Relaxed surfaces of NaB6 (Pm-3m)

Miller indices refer to the conventional cell with roughly a = 4.2 Å. A slab's termination, or an adsorbate's site, needn't be the most stable one. Unless it was free, the lattice is the bulk crystal's, which may come from another functional.

A (111) slab with N added as an adsorbate (18 B, 1 N and 3 Na atoms), relaxed in RPBE with the first 11 atoms held:
22
Lattice="5.9304 0 0 2.9652 5.1359 0 0 0 20.6206" pbc="T T F"
B 5.924 0.958 6.213
B 3.923 4.882 6.441
B 7.925 4.882 6.441
Na 2.959 1.786 6.707
B 5.924 2.404 7.088
B 5.018 3.888 7.099
B 6.83 3.888 7.099
B 5.041 2.885 8.575
B 6.808 2.885 8.575
B 5.924 4.433 8.568
Na 2.959 5.12 9.063
B 2.954 0.669 9.56
B 2.065 2.205 9.57
B 3.87 2.221 9.619
B 2.079 1.181 10.986
B 3.81 1.189 11.087
B 2.949 2.677 11.09
Na 5.9 3.382 11.119
B 4.677 0.195 12.043
B 2.521 3.925 12.046
B 1.077 0.603 12.054
N 0.08 0.027 12.763

A (111) slab with N added as an adsorbate (18 B, 1 N and 3 Na atoms), relaxed in RPBE with the first 11 atoms held:
22
Lattice="5.9304 0 0 2.9652 5.1359 0 0 0 20.6206" pbc="T T F"
B 5.924 0.958 6.213
B 3.923 4.882 6.441
B 7.925 4.882 6.441
Na 2.959 1.786 6.707
B 5.924 2.404 7.088
B 5.018 3.888 7.099
B 6.83 3.888 7.099
B 5.041 2.885 8.575
B 6.808 2.885 8.575
B 5.924 4.433 8.568
Na 2.959 5.12 9.063
B 2.959 0.673 9.558
B 2.055 2.2 9.576
B 3.828 2.256 9.555
B 3.876 1.248 11.01
B 2.956 2.735 11.031
B 2.123 1.243 11.051
Na 5.813 3.198 11.399
B 4.747 0.154 11.725
B 2.846 4.059 12.041
B 1.386 0.398 12.223
N 3.909 4.536 12.949

A (111) slab (18 B and 3 Na atoms), relaxed in RPBE with the first 11 atoms held:
21
Lattice="5.9304 0 0 2.9652 5.1359 0 0 0 20.6206" pbc="T T F"
B 5.924 0.958 6.213
B 3.923 4.882 6.441
B 7.925 4.882 6.441
Na 2.959 1.786 6.707
B 5.924 2.404 7.088
B 5.018 3.888 7.099
B 6.83 3.888 7.099
B 5.041 2.885 8.575
B 6.808 2.885 8.575
B 5.924 4.433 8.568
Na 2.959 5.12 9.063
B 2.959 0.67 9.563
B 2.076 2.224 9.554
B 3.844 2.222 9.556
B 2.048 1.219 11.025
B 3.863 1.218 11.03
B 2.959 2.704 11.039
Na 5.93 3.319 11.434
B 0.953 0.227 11.685
B 4.954 0.224 11.697
B 2.955 4.148 11.917
